Relaxed surfaces of TaTe4AgAu2 (P3m1)

Miller indices refer to the conventional cell with roughly a = 3.9 Å, c = 15.1 Å. A slab's termination, or an adsorbate's site, needn't be the most stable one. Unless it was free, the lattice is the bulk crystal's, which may come from another functional.

A (0001) slab (2 Ag, 4 Au, 2 Ta and 8 Te atoms), relaxed in r2SCAN+rVV10 with the first 8 atoms held:
16
Lattice="3.8213 0 0 0 6.6187 0 0 0 30.8528" pbc="T T F"
Te 1.911 1.103 11.834
Te 0 4.412 11.834
Ta 0 0 13.559
Ta 1.911 3.309 13.559
Te 0 2.206 15.292
Te 1.911 5.516 15.292
Ag 0 2.206 18.01
Ag 1.911 5.516 18.01
Te 1.911 5.242 7.389
Au 0 4.677 9.179
Au 1.911 0.322 9.361
Te 1.911 1.098 19.567
Te 0 4.578 20.672
Au 0 0.219 21.98
Au 1.911 3.397 22.108
Te 0 2.266 23.578
